Relaxed structures from a DFT study of a vacancy of Mo beside an adatom of H in free-standing monolayer 2H-MoTe2

They can include metastable forms and reference structures, such as a clean host or a free molecule. Learned potentials proposed many of the starting structures, and made any amorphous part.

A slab (HMo35Te72, charge -2, net moment 3 μB), relaxed in r2SCAN+rVV10:
108
Lattice="21.2375 0 0 -10.6187 18.3922 0 0 0 20" pbc="T T F"
Te 7.092 2.038 7.545
Te 3.563 2.06 7.512
Te -1.756 5.117 7.53
Te 5.311 5.127 7.549
Te 8.858 5.116 7.547
Te 1.777 5.152 7.514
Te 3.535 8.191 7.537
Te -1.774 11.236 7.542
Te 1.755 11.238 7.546
Te -7.049 14.3 7.501
Te -0.007 14.292 7.546
Te 7.005 14.276 7.536
Te -5.285 17.356 7.517
Te -1.76 17.36 7.533
Te 0.055 2.036 7.613
Te 10.633 2.04 7.551
Te 14.185 2.021 7.578
Te 17.751 1.99 7.625
Te 12.403 5.105 7.56
Te 15.949 5.088 7.572
Te -3.54 8.171 7.554
Te -0.004 8.18 7.556
Te 7.083 8.188 7.552
Te 10.621 8.193 7.565
Te 14.159 8.176 7.555
Te -5.312 11.238 7.559
Te 5.287 11.231 7.561
Te 8.837 11.272 7.578
Te 12.379 11.271 7.569
Te -3.534 14.298 7.551
Te 3.516 14.292 7.579
Te 10.591 14.387 7.647
Te 5.277 17.328 7.563
Te -8.836 17.398 7.588
Te 1.757 17.357 7.554
Te 8.915 17.382 7.875
Mo 3.646 0.042 9.317
Mo 5.32 3.074 9.325
Mo 8.862 3.068 9.335
Mo 1.856 3.157 9.319
Mo 0 6.133 9.341
Mo 7.089 6.143 9.338
Mo 10.626 6.134 9.345
Mo 3.53 6.169 9.335
Mo -1.776 9.206 9.344
Mo 1.771 9.205 9.342
Mo 5.297 9.188 9.347
Mo 15.929 9.191 9.348
Mo -3.53 12.253 9.342
Mo -0.012 12.253 9.345
Mo -5.311 15.314 9.335
Mo -1.762 15.324 9.338
Mo -3.514 18.367 9.329
Mo -0.008 18.383 9.342
Mo -1.727 3.145 9.365
Mo 12.399 3.056 9.35
Mo 15.947 3.055 9.372
Mo -3.516 6.137 9.352
Mo 14.17 6.135 9.351
Mo 8.84 9.211 9.353
Mo 12.401 9.211 9.351
Mo 3.509 12.239 9.357
Mo -7.066 12.284 9.351
Mo 7.027 12.257 9.369
Mo 10.615 12.271 9.37
Mo 8.645 15.201 9.423
Mo -8.706 15.306 9.351
Mo 1.737 15.317 9.355
Mo 5.277 15.295 9.388
Mo 6.914 18.333 9.431
Mo 3.508 18.354 9.365
Te 0.06 2 11.027
Te -8.869 17.441 11.024
Te 7.082 2.038 11.113
Te 10.618 2.041 11.132
Te 14.164 2.03 11.146
Te 3.559 2.055 11.127
Te 1.78 5.133 11.15
Te 5.308 5.116 11.116
Te 8.852 5.109 11.13
Te 12.396 5.108 11.136
Te 15.944 5.109 11.143
Te -3.536 8.178 11.142
Te -0.001 8.177 11.128
Te 3.531 8.178 11.145
Te 7.077 8.174 11.139
Te 10.622 8.184 11.134
Te 14.162 8.177 11.145
Te -5.305 11.24 11.135
Te -1.776 11.236 11.144
Te 1.744 11.228 11.149
Te 12.395 11.26 11.146
Te -3.536 14.304 11.125
Te -0.023 14.291 11.145
Te 10.641 14.369 11.113
Te -5.293 17.367 11.135
Te -1.773 17.363 11.138
Te 17.747 2.046 11.155
Te -1.746 5.137 11.173
Te 5.273 11.209 11.153
Te 8.838 11.253 11.151
Te 6.968 14.221 11.249
Te -7.031 14.306 11.19
Te 3.486 14.276 11.154
Te 5.2 17.324 11.223
Te 8.779 17.315 11.166
Te 1.729 17.357 11.153
H 7.841 16.795 12.499

A slab (HMo35Te72, charge -2, net moment 5 μB), relaxed in r2SCAN+rVV10:
108
Lattice="21.2375 0 0 -10.6187 18.3922 0 0 0 20" pbc="T T F"
Te 7.077 2.029 7.542
Te 5.295 5.115 7.543
Te -1.762 5.161 7.513
Te 1.761 5.199 7.479
Te 3.537 8.194 7.547
Te -1.768 11.241 7.548
Te 1.76 11.246 7.548
Te -7.03 14.286 7.511
Te 0 14.294 7.548
Te 7.014 14.288 7.549
Te -5.236 17.318 7.478
Te -1.754 17.359 7.548
Te 3.498 2.02 7.583
Te 10.626 2.041 7.552
Te 14.177 2.022 7.584
Te 0.018 2.079 7.61
Te 8.847 5.108 7.557
Te 12.399 5.102 7.569
Te 15.947 5.092 7.577
Te -3.544 8.18 7.563
Te -0.007 8.203 7.556
Te 7.08 8.182 7.551
Te 10.618 8.187 7.568
Te 14.157 8.173 7.562
Te -5.307 11.233 7.562
Te 5.294 11.236 7.563
Te 8.84 11.266 7.582
Te 12.384 11.264 7.575
Te -3.518 14.284 7.555
Te 3.518 14.293 7.584
Te 5.262 17.323 7.551
Te -8.809 17.368 7.606
Te 1.759 17.36 7.564
Te 17.747 1.985 7.654
Te 10.592 14.377 7.653
Te 8.932 17.418 7.903
Mo 10.614 0 9.348
Mo 5.32 3.072 9.322
Mo 8.849 3.052 9.339
Mo 1.766 3.26 9.319
Mo 7.068 6.137 9.339
Mo 10.619 6.131 9.349
Mo 0.004 6.163 9.343
Mo 3.519 6.155 9.334
Mo 1.768 9.218 9.345
Mo 5.307 9.192 9.348
Mo -3.526 12.246 9.35
Mo -5.279 15.315 9.341
Mo -1.753 15.315 9.345
Mo -6.914 18.291 9.317
Mo -3.529 18.363 9.334
Mo 12.387 3.051 9.357
Mo 15.927 3.063 9.377
Mo -1.741 3.224 9.361
Mo -3.519 6.146 9.36
Mo 14.17 6.133 9.358
Mo -1.777 9.216 9.35
Mo 8.836 9.202 9.356
Mo 12.397 9.205 9.357
Mo 15.925 9.194 9.356
Mo 3.514 12.24 9.36
Mo -7.056 12.272 9.358
Mo -0.005 12.258 9.351
Mo 7.035 12.259 9.372
Mo 10.616 12.26 9.375
Mo 8.661 15.214 9.433
Mo -8.697 15.274 9.358
Mo 1.738 15.316 9.361
Mo 5.271 15.304 9.395
Mo 6.889 18.286 9.435
Mo 3.515 18.355 9.373
Te 0.042 2.029 11.027
Te -8.842 17.415 11.026
Te 3.498 2.019 11.052
Te 7.063 2.032 11.12
Te 10.608 2.042 11.143
Te 17.752 2.038 11.127
Te 5.291 5.101 11.12
Te 8.837 5.102 11.127
Te 12.39 5.106 11.14
Te -3.539 8.186 11.148
Te -0.001 8.198 11.136
Te 3.534 8.179 11.136
Te 7.073 8.166 11.143
Te 10.616 8.178 11.139
Te -5.3 11.236 11.147
Te -3.52 14.292 11.135
Te 10.642 14.354 11.124
Te -1.77 17.363 11.135
Te 14.157 2.031 11.155
Te 15.944 5.111 11.153
Te -1.746 5.174 11.196
Te 1.765 5.176 11.184
Te 14.158 8.175 11.152
Te -1.769 11.241 11.153
Te 1.751 11.234 11.155
Te 5.28 11.211 11.155
Te 8.838 11.245 11.154
Te 12.398 11.253 11.152
Te 6.972 14.225 11.248
Te -7.012 14.294 11.193
Te -0.015 14.292 11.155
Te 3.488 14.275 11.16
Te -5.255 17.333 11.183
Te 5.188 17.317 11.248
Te 8.772 17.325 11.192
Te 1.73 17.359 11.156
H 7.843 16.788 12.522

A slab (HMo35Te72, charge -2, net moment 1 μB), relaxed in HSE06:
108
Lattice="21.0747 0 0 -10.5374 18.2512 0 0 0 20" pbc="T T F"
Te -1.738 5.093 7.525
Te 1.752 5.148 7.484
Te -6.968 14.183 7.496
Te -5.198 17.194 7.502
Te 3.542 2.036 7.554
Te 7.046 2.016 7.561
Te 10.552 2.027 7.574
Te 14.061 2.007 7.606
Te 17.568 1.976 7.642
Te 5.26 5.096 7.578
Te 8.788 5.078 7.573
Te 12.308 5.07 7.585
Te 15.832 5.059 7.615
Te -3.515 8.114 7.578
Te -0.006 8.119 7.599
Te 3.511 8.136 7.562
Te 7.03 8.129 7.568
Te 10.541 8.134 7.595
Te 14.05 8.115 7.577
Te -5.267 11.148 7.588
Te -1.755 11.149 7.564
Te 5.247 11.147 7.592
Te 1.743 11.155 7.567
Te 8.767 11.186 7.601
Te 12.29 11.187 7.591
Te -3.491 14.178 7.572
Te -0.002 14.178 7.572
Te 3.485 14.182 7.605
Te 6.94 14.163 7.552
Te -1.735 17.224 7.559
Te 1.739 17.222 7.576
Te 5.223 17.194 7.595
Te 10.501 14.275 7.682
Te -8.79 17.293 7.698
Te 0.054 1.93 7.839
Te 8.815 17.24 7.885
Mo 5.301 3.049 9.332
Mo 8.793 3.039 9.35
Mo 1.873 3.257 9.332
Mo 3.469 6.126 9.349
Mo -5.252 15.194 9.346
Mo -6.845 18.223 9.318
Mo -3.487 18.217 9.342
Mo 12.295 3.039 9.37
Mo 15.803 3.029 9.395
Mo -1.817 3.196 9.383
Mo -3.461 6.106 9.375
Mo 0.011 6.063 9.359
Mo 7.032 6.108 9.352
Mo 10.544 6.087 9.362
Mo 14.054 6.1 9.372
Mo -1.776 9.144 9.365
Mo 1.768 9.147 9.361
Mo 5.265 9.113 9.364
Mo 8.765 9.143 9.37
Mo 12.313 9.147 9.369
Mo 15.804 9.115 9.368
Mo 3.474 12.146 9.376
Mo -7.007 12.202 9.365
Mo -3.493 12.156 9.36
Mo -0.009 12.153 9.364
Mo 6.976 12.168 9.389
Mo 10.534 12.163 9.385
Mo -8.596 15.15 9.353
Mo 8.548 15.079 9.443
Mo -1.742 15.203 9.355
Mo 1.721 15.201 9.374
Mo 5.229 15.17 9.409
Mo -0.005 18.245 9.36
Mo 3.463 18.208 9.386
Mo 6.841 18.2 9.454
Te 0.073 1.873 10.816
Te -8.82 17.338 10.956
Te 3.542 2.026 11.096
Te 7.03 2.017 11.121
Te 10.532 2.027 11.145
Te 5.257 5.078 11.11
Te 8.778 5.07 11.135
Te 12.298 5.073 11.15
Te 15.827 5.082 11.145
Te -0.001 8.116 11.124
Te 10.541 8.126 11.139
Te -5.263 11.156 11.141
Te -3.499 14.19 11.134
Te 10.562 14.26 11.105
Te -1.755 17.228 11.144
Te 14.037 2.014 11.161
Te 17.568 2.035 11.183
Te -1.722 5.111 11.22
Te 1.759 5.123 11.21
Te -3.511 8.123 11.161
Te 3.507 8.12 11.153
Te 7.024 8.112 11.155
Te 14.051 8.119 11.162
Te 1.731 11.144 11.167
Te 5.232 11.122 11.159
Te -1.759 11.152 11.161
Te 8.771 11.166 11.162
Te 12.307 11.179 11.155
Te -6.958 14.201 11.214
Te -0.021 14.178 11.156
Te 3.453 14.166 11.169
Te -5.226 17.209 11.169
Te 1.707 17.222 11.17
Te 5.143 17.189 11.234
Te 8.684 17.181 11.183
Te 6.902 14.108 11.274
H 7.753 16.677 12.516

A slab (HMo35Te72, charge -2, net moment 3 μB), relaxed in HSE06:
108
Lattice="21.0747 0 0 -10.5374 18.2512 0 0 0 20" pbc="T T F"
Te -1.745 5.108 7.54
Te 1.763 5.15 7.505
Te -6.977 14.177 7.505
Te 6.949 14.158 7.541
Te -5.236 17.204 7.52
Te 3.502 2.026 7.573
Te 7.025 2.018 7.559
Te 10.546 2.026 7.561
Te 14.072 2.007 7.588
Te 17.608 1.979 7.63
Te 0.047 2.084 7.603
Te 5.262 5.083 7.565
Te 8.782 5.072 7.567
Te 12.304 5.066 7.572
Te 15.826 5.057 7.583
Te -3.512 8.118 7.566
Te -0.002 8.135 7.568
Te 3.512 8.135 7.559
Te 7.028 8.122 7.565
Te 10.538 8.127 7.584
Te 14.051 8.111 7.569
Te -5.266 11.148 7.576
Te 5.251 11.146 7.58
Te -1.755 11.155 7.557
Te 1.746 11.157 7.559
Te 8.771 11.179 7.598
Te 12.291 11.178 7.586
Te -3.499 14.185 7.567
Te -0.003 14.185 7.558
Te 3.491 14.182 7.593
Te -1.747 17.229 7.552
Te 1.744 17.225 7.562
Te 5.242 17.191 7.577
Te 10.513 14.263 7.686
Te -8.832 17.264 7.687
Te 8.869 17.233 7.89
Mo 8.786 3.034 9.343
Mo 5.282 3.052 9.336
Mo 1.788 3.205 9.331
Mo 0.012 6.109 9.347
Mo 3.497 6.122 9.345
Mo 7.024 6.097 9.348
Mo -5.258 15.19 9.35
Mo -1.742 15.204 9.345
Mo -6.901 18.217 9.341
Mo -3.498 18.225 9.338
Mo -0.004 18.248 9.346
Mo 12.298 3.033 9.353
Mo 15.819 3.038 9.37
Mo -1.722 3.142 9.356
Mo -3.491 6.104 9.358
Mo 10.542 6.082 9.353
Mo 14.058 6.086 9.356
Mo -1.761 9.142 9.352
Mo 1.756 9.145 9.352
Mo 5.265 9.118 9.357
Mo 8.766 9.134 9.364
Mo 12.31 9.136 9.362
Mo 15.807 9.117 9.356
Mo 3.483 12.146 9.365
Mo -7.004 12.184 9.362
Mo -3.496 12.158 9.351
Mo -0.005 12.163 9.353
Mo 6.977 12.164 9.381
Mo 10.538 12.15 9.385
Mo -8.598 15.143 9.372
Mo 8.553 15.07 9.435
Mo 1.725 15.203 9.359
Mo 5.239 15.171 9.395
Mo 3.48 18.213 9.366
Mo 6.87 18.191 9.433
Te 0.057 1.993 11.009
Te 3.499 2.031 11.097
Te 7.019 2.017 11.118
Te 10.535 2.025 11.132
Te 14.055 2.015 11.138
Te 17.61 2.041 11.144
Te 5.26 5.073 11.12
Te 8.777 5.064 11.127
Te 12.299 5.065 11.136
Te 15.822 5.072 11.14
Te -3.507 8.121 11.145
Te -0.001 8.129 11.132
Te 3.506 8.123 11.143
Te 7.021 8.107 11.147
Te 10.54 8.116 11.134
Te 14.055 8.109 11.147
Te -5.257 11.148 11.137
Te -1.756 11.155 11.146
Te -3.496 14.19 11.129
Te -0.016 14.185 11.145
Te 10.558 14.246 11.108
Te -1.756 17.232 11.132
Te 1.718 17.227 11.15
Te -8.76 17.256 11.095
Te -1.732 5.112 11.168
Te 1.763 5.132 11.177
Te 1.734 11.148 11.153
Te 5.234 11.123 11.155
Te 8.769 11.158 11.157
Te 12.31 11.164 11.154
Te -6.952 14.177 11.216
Te 3.459 14.17 11.154
Te -5.234 17.213 11.164
Te 5.163 17.194 11.215
Te 8.709 17.175 11.176
Te 6.905 14.106 11.265
H 7.757 16.666 12.495

A slab (HMo35Te72, charge -2, net moment 5 μB), relaxed in HSE06:
108
Lattice="21.0747 0 0 -10.5374 18.2512 0 0 0 20" pbc="T T F"
Te 7.028 2.013 7.546
Te -1.744 5.13 7.511
Te 5.258 5.08 7.546
Te 1.749 5.168 7.476
Te -6.967 14.175 7.511
Te -5.188 17.181 7.478
Te 3.474 2.006 7.594
Te 10.547 2.027 7.556
Te 14.07 2.007 7.591
Te 0.02 2.064 7.619
Te 8.783 5.071 7.563
Te 12.308 5.064 7.577
Te 15.829 5.054 7.584
Te -3.515 8.118 7.57
Te -0.005 8.146 7.56
Te 3.513 8.135 7.553
Te 7.03 8.122 7.556
Te 10.541 8.127 7.576
Te 14.051 8.111 7.569
Te -5.264 11.147 7.57
Te -1.752 11.156 7.554
Te 1.748 11.162 7.554
Te 5.255 11.151 7.571
Te 8.774 11.183 7.592
Te 12.293 11.18 7.583
Te -3.485 14.174 7.56
Te 0.003 14.185 7.554
Te 3.491 14.183 7.592
Te 6.956 14.178 7.556
Te -8.741 17.235 7.617
Te -1.736 17.226 7.554
Te 1.747 17.227 7.572
Te 5.218 17.187 7.557
Te 17.613 1.966 7.673
Te 10.509 14.271 7.673
Te 8.865 17.287 7.925
Mo 10.534 0.003 9.347
Mo 8.785 3.029 9.337
Mo 5.288 3.054 9.318
Mo 1.752 3.252 9.314
Mo 0.008 6.124 9.34
Mo 3.494 6.11 9.331
Mo 7.015 6.094 9.336
Mo 10.541 6.086 9.348
Mo -1.76 9.148 9.349
Mo 1.756 9.15 9.343
Mo 5.27 9.122 9.347
Mo -3.495 12.153 9.349
Mo -0.003 12.166 9.35
Mo -5.23 15.195 9.34
Mo -1.736 15.197 9.344
Mo -6.847 18.141 9.315
Mo -3.498 18.222 9.331
Mo 12.293 3.028 9.357
Mo 15.801 3.044 9.378
Mo -1.717 3.217 9.358
Mo -3.487 6.1 9.359
Mo 14.066 6.089 9.358
Mo 8.769 9.133 9.356
Mo 12.307 9.136 9.358
Mo 15.804 9.124 9.355
Mo 3.487 12.146 9.361
Mo -6.998 12.18 9.359
Mo 6.98 12.166 9.374
Mo 10.54 12.162 9.378
Mo 8.578 15.096 9.442
Mo -8.61 15.154 9.358
Mo 1.725 15.198 9.361
Mo 5.225 15.184 9.399
Mo 6.824 18.135 9.443
Mo 3.488 18.214 9.375
Te 0.05 2.009 11.011
Te 3.474 2.005 11.033
Te -8.774 17.288 11.012
Te 7.011 2.017 11.11
Te 10.528 2.028 11.136
Te 14.049 2.017 11.15
Te 17.621 2.027 11.113
Te 5.253 5.064 11.11
Te 8.772 5.065 11.116
Te 12.298 5.068 11.131
Te 15.826 5.075 11.146
Te -3.509 8.124 11.139
Te 0.002 8.139 11.127
Te 3.509 8.117 11.126
Te 7.021 8.105 11.136
Te 10.538 8.117 11.131
Te 14.053 8.113 11.145
Te -5.256 11.15 11.139
Te 1.738 11.148 11.148
Te 5.24 11.123 11.148
Te -1.752 11.155 11.145
Te 8.772 11.159 11.148
Te 12.309 11.167 11.147
Te -3.488 14.183 11.128
Te -0.014 14.182 11.148
Te 10.566 14.247 11.112
Te -1.753 17.231 11.126
Te 1.715 17.227 11.149
Te -1.725 5.141 11.193
Te 1.754 5.142 11.18
Te -6.948 14.185 11.194
Te 3.457 14.163 11.155
Te -5.207 17.199 11.179
Te 8.685 17.182 11.207
Te 6.91 14.11 11.251
Te 5.137 17.181 11.251
H 7.75 16.641 12.524

A slab (HMo35Te72, charge -2, net moment 1 μB), relaxed in HSE06:
108
Lattice="21.0747 0 0 -10.5374 18.2512 0 0 0 20" pbc="T T F"
Te 3.509 2.034 7.53
Te 7.036 2.014 7.54
Te 0.028 2.13 7.508
Te -1.744 5.091 7.534
Te 5.264 5.09 7.536
Te 8.79 5.071 7.55
Te 1.751 5.152 7.479
Te 3.507 8.135 7.54
Te 7.029 8.124 7.547
Te 1.742 11.158 7.55
Te -6.974 14.176 7.486
Te 6.948 14.169 7.536
Te -5.206 17.192 7.483
Te -1.736 17.225 7.542
Te 10.556 2.024 7.552
Te 14.079 2.006 7.594
Te 17.605 1.971 7.644
Te 15.83 5.048 7.588
Te 12.311 5.062 7.568
Te -3.513 8.109 7.565
Te -0.009 8.135 7.556
Te 10.542 8.127 7.571
Te 14.053 8.107 7.564
Te -5.269 11.145 7.57
Te 5.249 11.149 7.566
Te -1.758 11.152 7.55
Te 8.769 11.181 7.583
Te 12.29 11.18 7.579
Te -3.497 14.18 7.562
Te -0.002 14.183 7.55
Te 3.49 14.186 7.588
Te 1.749 17.224 7.562
Te 5.246 17.194 7.581
Te 10.501 14.269 7.674
Te -8.795 17.264 7.672
Te 8.89 17.267 7.918
Mo 8.792 3.033 9.327
Mo 5.285 3.057 9.302
Mo 1.796 3.207 9.29
Mo 0.009 6.109 9.33
Mo 3.497 6.119 9.323
Mo 7.027 6.095 9.325
Mo 10.544 6.083 9.341
Mo -1.763 9.141 9.347
Mo 1.754 9.143 9.337
Mo 5.263 9.116 9.338
Mo 8.767 9.134 9.348
Mo -3.5 12.153 9.345
Mo -0.01 12.163 9.345
Mo -5.263 15.197 9.333
Mo -1.74 15.204 9.337
Mo -6.863 18.222 9.292
Mo -3.498 18.216 9.321
Mo -0.003 18.248 9.341
Mo 12.299 3.031 9.352
Mo 15.82 3.035 9.384
Mo -1.733 3.145 9.362
Mo -3.489 6.099 9.361
Mo 14.06 6.086 9.355
Mo 12.311 9.136 9.352
Mo 15.806 9.116 9.352
Mo 3.481 12.146 9.355
Mo -7.004 12.194 9.353
Mo 6.976 12.163 9.369
Mo 10.532 12.154 9.373
Mo -8.598 15.128 9.354
Mo 8.549 15.073 9.437
Mo 1.721 15.2 9.355
Mo 5.235 15.171 9.395
Mo 3.481 18.208 9.371
Mo 6.863 18.187 9.449
Te 0.072 1.907 10.879
Te -8.814 17.311 10.96
Te 3.507 2.034 11.056
Te 7.016 2.019 11.092
Te 10.531 2.026 11.126
Te 14.05 2.012 11.144
Te 1.763 5.118 11.15
Te 5.261 5.07 11.094
Te 8.776 5.064 11.11
Te 12.297 5.066 11.13
Te 15.823 5.075 11.144
Te -3.508 8.12 11.142
Te 0.001 8.127 11.122
Te 3.505 8.115 11.123
Te 7.02 8.103 11.126
Te 10.538 8.117 11.122
Te 14.053 8.111 11.142
Te -5.261 11.149 11.131
Te 1.733 11.144 11.141
Te 5.233 11.118 11.14
Te -1.758 11.153 11.141
Te 8.766 11.154 11.144
Te 12.307 11.167 11.139
Te -3.501 14.192 11.115
Te -0.02 14.182 11.141
Te 3.454 14.164 11.149
Te 10.557 14.243 11.101
Te -1.758 17.232 11.123
Te 1.713 17.223 11.148
Te 17.61 2.039 11.16
Te -1.724 5.113 11.168
Te -6.953 14.186 11.21
Te -5.239 17.218 11.151
Te 5.155 17.186 11.226
Te 8.694 17.165 11.188
Te 6.9 14.098 11.261
H 7.766 16.655 12.521

A slab (HMo35Te72, net moment 1 μB), relaxed in r2SCAN+rVV10:
108
Lattice="21.2375 0 0 -10.6187 18.3922 0 0 0 20" pbc="T T F"
Te 17.598 2.08 8.117
Te 7.104 2.046 8.218
Te 3.617 2.076 8.157
Te 10.616 2.052 8.204
Te 14.123 2.054 8.208
Te -1.758 4.988 8.212
Te 1.77 5.046 8.195
Te 5.321 5.134 8.213
Te 8.852 5.132 8.203
Te 12.374 5.134 8.201
Te 15.907 5.129 8.212
Te -3.536 8.138 8.208
Te -0.005 8.11 8.224
Te 3.531 8.155 8.201
Te 7.081 8.199 8.203
Te 10.615 8.212 8.214
Te 14.148 8.197 8.2
Te -5.309 11.236 8.218
Te -1.767 11.207 8.201
Te 1.759 11.21 8.204
Te 5.294 11.233 8.211
Te 8.845 11.284 8.207
Te 12.384 11.29 8.212
Te -7.035 14.326 8.16
Te -3.522 14.295 8.217
Te 0 14.282 8.204
Te 3.515 14.295 8.207
Te 7.012 14.294 8.16
Te -5.251 17.362 8.176
Te -1.744 17.362 8.194
Te 1.76 17.364 8.198
Te 5.279 17.372 8.196
Te 10.618 14.406 8.256
Te 8.766 17.369 8.264
Te 0.07 1.756 8.357
Te -8.808 17.48 8.36
Mo 10.625 0 9.999
Mo 14.129 0.001 9.999
Mo 3.729 0.109 10.001
Mo 17.6 0.117 9.999
H 19.188 1.067 9.997
Mo 19.369 2.913 10.001
Mo 1.889 3.025 10
Mo 5.329 3.087 10
Mo 8.865 3.088 9.999
Mo 12.372 3.09 9.999
Mo 15.903 3.074 9.999
Mo -0.003 6.032 10
Mo 3.52 6.123 10.001
Mo 17.711 6.087 10
Mo 7.093 6.161 10.001
Mo 10.615 6.157 10
Mo 14.136 6.157 10
Mo -1.776 9.165 10
Mo 1.77 9.167 10.001
Mo 5.298 9.186 10.001
Mo 8.838 9.239 10.001
Mo 12.395 9.236 10.001
Mo 15.928 9.178 10
Mo -3.522 12.241 10
Mo -0.005 12.234 10
Mo 3.519 12.249 10
Mo -7.072 12.311 10.001
Mo 7.056 12.287 10.001
Mo 10.61 12.307 10.001
Mo -8.715 15.345 10.001
Mo -5.305 15.328 10
Mo -1.747 15.326 9.999
Mo 1.756 15.323 9.999
Mo 5.292 15.319 10
Mo 8.694 15.316 10
Mo -3.498 18.366 9.999
Te 0.066 1.758 11.649
Te -8.808 17.483 11.638
Te 10.618 14.407 11.745
Te 8.765 17.37 11.736
Te 7.105 2.046 11.781
Te 3.617 2.076 11.844
Te 10.616 2.052 11.794
Te 14.122 2.053 11.79
Te -1.758 4.989 11.789
Te 1.77 5.045 11.807
Te 5.321 5.133 11.788
Te 8.852 5.131 11.797
Te 12.375 5.133 11.798
Te 15.907 5.128 11.787
Te -3.536 8.138 11.792
Te -0.006 8.111 11.777
Te 3.531 8.156 11.801
Te 7.081 8.198 11.799
Te 10.615 8.212 11.787
Te 14.148 8.197 11.8
Te -5.308 11.236 11.783
Te -1.767 11.208 11.799
Te 1.759 11.211 11.796
Te 5.294 11.233 11.79
Te 8.845 11.285 11.795
Te 12.384 11.289 11.79
Te -7.034 14.327 11.842
Te -3.521 14.295 11.783
Te 0 14.282 11.795
Te 3.515 14.296 11.792
Te 7.011 14.295 11.84
Te -5.248 17.362 11.824
Te -1.744 17.362 11.803
Te 1.76 17.364 11.8
Te 5.278 17.372 11.802
Te 17.597 2.079 11.883

A slab (HMo35Te72, net moment 1 μB), relaxed in HSE06:
108
Lattice="21.0747 0 0 -10.5374 18.2512 0 0 0 20" pbc="T T F"
Te 17.469 2.065 8.128
Te -5.177 17.198 8.146
Te 3.553 2.035 8.227
Te 7.044 2.017 8.217
Te 10.536 2.032 8.209
Te 14.017 2.035 8.222
Te -1.751 4.976 8.219
Te 1.745 5.059 8.161
Te 5.267 5.081 8.218
Te 8.774 5.08 8.22
Te 12.276 5.088 8.208
Te 15.783 5.09 8.22
Te -3.513 8.084 8.212
Te -0.011 8.067 8.23
Te 3.505 8.096 8.216
Te 7.022 8.126 8.206
Te 10.529 8.138 8.22
Te 14.036 8.128 8.208
Te -5.265 11.144 8.22
Te -1.749 11.128 8.208
Te 1.75 11.131 8.209
Te 5.255 11.144 8.216
Te 8.773 11.184 8.216
Te 12.291 11.191 8.217
Te -6.971 14.204 8.169
Te -3.485 14.175 8.221
Te 0.008 14.173 8.209
Te 3.497 14.188 8.222
Te 6.965 14.18 8.166
Te -1.722 17.226 8.212
Te 1.753 17.23 8.204
Te 5.246 17.241 8.202
Te 0.056 1.802 8.349
Te 10.536 14.27 8.253
Te 8.708 17.235 8.275
Te -8.756 17.336 8.39
Mo 10.558 0.003 10.001
Mo 17.468 0.116 10
H 19.052 1.073 9.998
Mo 19.214 2.921 10
Mo 8.79 3.039 10.001
Mo 1.796 3.12 10
Mo 5.308 3.058 10
Mo 12.273 3.063 10.001
Mo 15.786 3.052 10.001
Mo 0.001 6.007 10
Mo 3.478 6.067 10.001
Mo 7.018 6.109 10.001
Mo 10.532 6.102 10.001
Mo 14.024 6.104 10
Mo 17.568 6.054 10
Mo -1.769 9.104 10
Mo 1.751 9.108 10.001
Mo 5.265 9.116 10.001
Mo 15.802 9.106 10
Mo 8.764 9.151 10.001
Mo 12.295 9.156 10
Mo -3.495 12.142 9.999
Mo 0.002 12.145 10.001
Mo -7.011 12.201 9.999
Mo 3.496 12.152 10.001
Mo 7 12.188 10.001
Mo 10.529 12.196 9.999
Mo -8.657 15.197 9.997
Mo -5.244 15.209 9.999
Mo -1.727 15.197 10
Mo 1.745 15.209 10.001
Mo 5.265 15.21 10.001
Mo 8.639 15.18 10
Mo -6.795 18.228 9.998
Mo -3.48 18.218 10
Mo 3.49 18.244 10.001
Te -8.757 17.336 11.605
Te 0.056 1.803 11.651
Te 10.538 14.271 11.744
Te 8.708 17.235 11.725
Te 3.552 2.034 11.772
Te 7.043 2.016 11.783
Te 10.535 2.032 11.793
Te 14.017 2.035 11.78
Te -1.751 4.976 11.781
Te 1.745 5.059 11.84
Te 5.266 5.08 11.784
Te 8.774 5.08 11.782
Te 12.277 5.088 11.793
Te 15.783 5.09 11.781
Te -3.514 8.084 11.788
Te -0.012 8.067 11.771
Te 3.504 8.096 11.786
Te 7.022 8.126 11.796
Te 10.53 8.139 11.781
Te 14.036 8.129 11.792
Te -5.265 11.144 11.778
Te -1.75 11.128 11.792
Te 1.749 11.131 11.793
Te 5.255 11.144 11.786
Te 8.774 11.185 11.784
Te 12.291 11.192 11.782
Te -6.972 14.205 11.827
Te -3.486 14.175 11.778
Te 0.007 14.173 11.792
Te 3.497 14.188 11.781
Te 6.966 14.181 11.836
Te -1.723 17.225 11.789
Te 1.753 17.23 11.798
Te 5.247 17.241 11.8
Te 17.47 2.066 11.872
Te -5.179 17.198 11.852
